Relaxed point defects in K2Sn2O3 (P41212)

Each is one defect in a periodic cell, named by the atoms that it adds and removes. Nearby atoms may have rearranged, and its site needn't be the most stable one. Unless it was free, the lattice is the bulk crystal's, which may come from another functional.

Sn in place of one O atom (K32O47Sn33, charge -1, atomic moments summing to 0.6 μB), loosely relaxed in r2SCAN+rVV10:
112
Lattice="11.7852 0 0 0 11.7852 0 0 0 16.582" pbc="T T T"
K 8.665 5.937 0.009
O 5.794 11.459 0.014
O 11.577 11.578 -0.001
K 2.826 11.73 0.022
K 5.99 2.322 0.068
K 8.77 11.748 0.06
Sn 2.807 2.832 2.02
O 1.436 4.38 2.04
Sn 11.735 5.801 2.038
Sn 0.007 11.647 2.038
O 1.26 1.448 2.102
O 1.276 7.365 2.079
O 7.487 7.366 2.07
Sn 2.841 8.71 2.105
O 1.565 10.303 2.103
Sn 5.981 11.574 2.082
O 7.274 1.382 2.196
Sn 8.811 2.774 2.216
Sn 8.917 8.778 2.198
O 7.525 10.27 2.188
O 7.655 4.416 2.309
Sn 6.156 5.848 2.465
O 3.14 2.835 4.064
K 0.102 2.947 4.137
K 5.984 2.924 4.148
K 2.944 5.766 4.075
O 3.132 8.634 4.132
K 2.922 11.714 4.124
O 9.112 2.662 4.237
O 9.099 8.665 4.236
K 6.027 8.83 4.181
K 0.111 8.851 4.159
K 8.856 11.676 4.238
K 8.941 5.826 4.295
Sn 3.06 3.025 6.101
Sn 8.934 3.006 6.239
O 7.397 4.35 6.182
O 1.506 4.35 6.169
O 4.448 4.512 6.22
Sn 5.99 5.859 6.242
Sn 3.037 8.9 6.158
O 1.493 10.244 6.179
O 7.385 10.227 6.24
O 4.432 10.394 6.232
Sn 5.978 11.721 6.247
O 10.347 4.489 6.324
Sn 0.101 5.827 6.291
Sn 8.951 8.91 6.255
Sn 0.091 11.738 6.275
O 10.328 10.418 6.354
K 3.055 0.039 8.285
K 8.915 0.036 8.324
O 0.249 0.252 8.29
O 6.06 0.252 8.264
K 0.037 3.057 8.297
K 5.875 3.094 8.277
K 3.094 5.876 8.305
K 8.895 5.879 8.327
O 0.249 6.062 8.316
O 6.05 6.052 8.289
K 0.035 8.916 8.258
K 5.878 8.895 8.253
O 10.417 10.329 10.225
Sn 5.827 0.103 10.288
Sn 11.737 0.092 10.305
O 10.394 4.434 10.35
Sn 5.862 5.993 10.338
Sn 11.721 5.98 10.333
O 10.227 7.387 10.342
Sn 3.007 8.935 10.341
Sn 8.91 8.953 10.326
O 4.488 10.349 10.253
O 4.351 1.509 10.414
O 10.243 1.494 10.405
Sn 8.9 3.039 10.423
O 4.514 4.451 10.361
O 4.353 7.4 10.4
Sn 3.026 3.064 10.481
K 5.827 8.947 12.282
K 11.677 8.859 12.341
O 2.662 9.113 12.342
O 8.664 9.101 12.344
K 2.949 0.105 12.445
K 8.85 0.114 12.425
O 8.632 3.133 12.45
K 2.927 5.987 12.435
K 8.834 6.029 12.399
K 5.765 2.948 12.508
K 11.714 2.924 12.456
O 2.836 3.144 12.518
Sn 5.859 6.163 14.101
O 4.424 7.659 14.269
O 1.39 7.273 14.389
O 10.276 7.529 14.389
Sn 2.779 8.812 14.363
Sn 8.784 8.921 14.383
Sn 11.647 0.007 14.541
O 1.449 1.26 14.477
O 7.365 1.281 14.51
O 4.38 1.444 14.544
O 10.304 1.566 14.475
Sn 8.712 2.844 14.476
Sn 11.579 5.983 14.499
O 7.375 7.491 14.518
Sn 5.8 11.741 14.542
Sn 2.829 2.811 14.563
K 2.315 5.99 16.522
K 11.751 8.769 16.521
K 11.729 2.828 16.555
Sn 5.176 5.148 16.577
O 11.455 5.796 16.566
K 5.94 8.667 16.57

Sn in place of one K atom (K31O48Sn33, charge +1), loosely relaxed in r2SCAN+rVV10:
112
Lattice="11.7852 0 0 0 11.7852 0 0 0 16.582" pbc="T T T"
K 8.719 0.002 0.032
O 11.573 5.764 0.004
K 2.859 5.925 0.011
K 8.731 5.928 0.01
Sn 2.421 0.014 0.061
O 1.546 1.337 1.664
Sn 0.043 5.823 2.033
Sn 5.958 5.846 2.019
O 7.293 7.386 2.015
Sn 0.011 11.73 2.022
Sn 5.945 11.739 1.975
O 7.287 1.493 2.088
Sn 2.912 2.904 2.087
Sn 8.772 2.885 2.137
O 1.451 4.322 2.06
O 7.443 4.437 2.103
O 1.433 7.321 2.06
Sn 2.865 8.775 2.137
Sn 8.76 8.797 2.145
O 1.453 10.314 2.199
O 7.421 10.329 2.212
O 2.971 2.667 4.104
K 5.964 2.958 4.134
O 3.14 8.671 4.148
K 5.974 8.858 4.145
O 9.04 2.789 4.158
K 0.047 3 4.156
K 2.913 5.819 4.157
K 8.814 5.816 4.179
O 9.029 8.638 4.161
K 0.066 8.805 4.167
K 2.983 11.658 4.194
K 8.776 11.728 4.203
Sn 2.991 2.996 6.142
Sn 8.898 3.02 6.188
O 1.466 4.35 6.161
O 7.356 4.353 6.188
O 4.413 4.458 6.155
Sn 3.011 8.888 6.186
Sn 8.906 8.906 6.186
O 1.468 10.223 6.169
O 7.361 10.238 6.2
O 10.303 10.398 6.236
Sn 0.069 11.713 6.24
O 10.303 4.499 6.278
Sn 0.054 5.837 6.263
Sn 5.934 5.821 6.256
O 4.413 10.367 6.299
Sn 5.944 11.714 6.269
O 0.191 0.189 8.262
O 6.066 0.204 8.285
K 5.847 3.033 8.275
K 11.776 3.025 8.258
K 3.016 5.859 8.32
K 8.879 5.894 8.3
O 5.979 6.015 8.292
O 0.21 6.099 8.28
K 5.865 8.909 8.277
K 11.766 8.926 8.265
K 3.03 11.781 8.318
K 8.917 11.784 8.298
O 10.352 4.433 10.227
Sn 5.84 0.061 10.309
Sn 11.73 0.072 10.291
Sn 5.807 5.956 10.33
Sn 11.698 5.961 10.291
O 4.476 10.33 10.335
O 10.38 10.329 10.321
O 4.384 1.498 10.42
O 10.262 1.494 10.383
Sn 3 2.994 10.444
Sn 8.9 3.015 10.401
O 4.438 4.442 10.43
O 4.342 7.378 10.428
O 10.225 7.38 10.368
Sn 3.002 8.917 10.405
Sn 8.891 8.925 10.38
K 11.663 3.016 12.333
K 8.867 0.062 12.398
K 5.886 2.964 12.384
O 8.769 3.155 12.447
K 8.829 6 12.435
K 11.691 8.812 12.359
K 5.792 8.855 12.422
O 2.739 9.04 12.434
O 8.641 9.025 12.409
K 3.03 0.061 12.451
O 2.66 2.963 12.477
K 2.936 5.97 12.453
O 7.498 1.286 14.438
O 10.309 7.452 14.429
Sn 8.768 8.792 14.433
Sn 5.826 0.102 14.541
Sn 11.746 0.071 14.468
O 4.587 1.747 14.492
Sn 2.921 2.885 14.494
Sn 8.787 2.861 14.463
Sn 11.684 5.945 14.541
O 1.465 7.242 14.524
O 4.399 7.515 14.523
Sn 2.806 8.785 14.457
O 10.464 1.629 14.566
Sn 5.795 6.011 14.554
O 7.358 7.321 14.555
O 1.698 1.179 14.858
O 0.216 11.436 16.524
O 6.01 11.616 16.533
K 5.972 2.894 16.577
K 0 2.985 16.552
O 5.703 5.715 16.575
K 11.768 8.647 16.564
K 5.881 8.807 16.563
